Relaxed crystal structures

Fe22GaB6 (Fm-3m), relaxed in r2SCAN:
{"group": "Fm-3m", "cell": {"a": 10.688}, "sites": [["Ga", "4a", 0, 0, 0], ["Fe", "8c", 0.25, 0.25, 0.25], ["Fe", "32f", 0.3831, 0.3831, 0.3831], ["Fe", "48h", 0, 0.1711, 0.1711], ["B", "24e", 0.2767, 0, 0]]}

Fe8Ga (P-3m1), relaxed in r2SCAN:
{"group": "P-3m1", "cell": {"a": 4.052, "c": 7.503}, "sites": [["Ga", "1a", 0, 0, 0], ["Fe", "2d", "1/3", "2/3", 0.1203], ["Fe", "2d", "1/3", "2/3", 0.4475], ["Fe", "2d", "1/3", "2/3", 0.7826], ["Fe", "2c", 0, 0, 0.3349]]}

Fe22GaB6 (F-43m), relaxed in r2SCAN:
{"group": "F-43m", "cell": {"a": 10.671}, "sites": [["Fe", "4a", 0, 0, 0], ["Ga", "4c", 0.25, 0.25, 0.25], ["Fe", "4d", 0.75, 0.75, 0.75], ["Fe", "16e", 0.3864, 0.3864, 0.3864], ["Fe", "16e", 0.6189, 0.6189, 0.6189], ["Fe", "48h", 0.1718, 0.1718, 0.0003], ["B", "24f", 0.2755, 0, 0]]}

Fe4B (P-421c), relaxed in r2SCAN:
{"group": "P-42_1c", "cell": {"a": 4.656, "c": 4.952}, "sites": [["Fe", "8e", 0.3413, 0.2367, 0.1644], ["B", "2a", 0, 0, 0]]}

Fe11B3 (Fm-3m), relaxed in r2SCAN:
{"group": "Fm-3m", "cell": {"a": 10.617}, "sites": [["Fe", "8c", 0.25, 0.25, 0.25], ["Fe", "32f", 0.383, 0.383, 0.383], ["Fe", "48h", 0, 0.1685, 0.1685], ["B", "24e", 0.2748, 0, 0]]}

Fe9Ga (P4/m), relaxed in r2SCAN:
{"group": "P4/m", "cell": {"a": 6.366, "c": 2.93}, "sites": [["Ga", "1a", 0, 0, 0], ["Fe", "4j", 0.2005, 0.394, 0], ["Fe", "4k", 0.3081, 0.1008, 0.5], ["Fe", "1d", 0.5, 0.5, 0.5]]}

Fe23B6 (Cmmm), relaxed in r2SCAN:
{"group": "Cmmm", "cell": {"a": 2.897, "b": 71.328, "c": 2.877}, "sites": [["Fe", "2a", 0, 0, 0], ["Fe", "4j", 0, 0.4801, 0.5], ["Fe", "4i", 0, 0.0398, 0], ["Fe", "4j", 0, 0.4402, 0.5], ["Fe", "4i", 0, 0.0796, 0], ["Fe", "4j", 0, 0.4005, 0.5], ["Fe", "4i", 0, 0.1195, 0], ["Fe", "4j", 0, 0.3607, 0.5], ["Fe", "4i", 0, 0.1589, 0], ["Fe", "4j", 0, 0.3196, 0.5], ["Fe", "4j", 0, 0.2121, 0.5], ["Fe", "4i", 0, 0.2657, 0], ["B", "4i", 0, 0.1893, 0], ["B", "4i", 0, 0.2965, 0], ["B", "4j", 0, 0.2429, 0.5]]}

Fe7B2 (Cmmm), relaxed in r2SCAN:
{"group": "Cmmm", "cell": {"a": 2.891, "b": 22.129, "c": 2.857}, "sites": [["Fe", "2a", 0, 0, 0], ["Fe", "4j", 0, 0.4356, 0.5], ["Fe", "4i", 0, 0.1286, 0], ["Fe", "4j", 0, 0.3022, 0.5], ["B", "4i", 0, 0.2273, 0]]}

Fe8Ga (C2/m), relaxed in r2SCAN:
{"group": "C2/m", "cell": {"a": 12.231, "b": 4.078, "c": 4.759, "beta": 115.37}, "sites": [["Ga", "2a", 0, 0, 0], ["Fe", "4i", 0.2251, 0, 0.3347], ["Fe", "4i", 0.1133, 0, 0.6658], ["Fe", "4i", 0.3341, 0, 0.0012], ["Fe", "4i", 0.4437, 0, 0.6588]]}
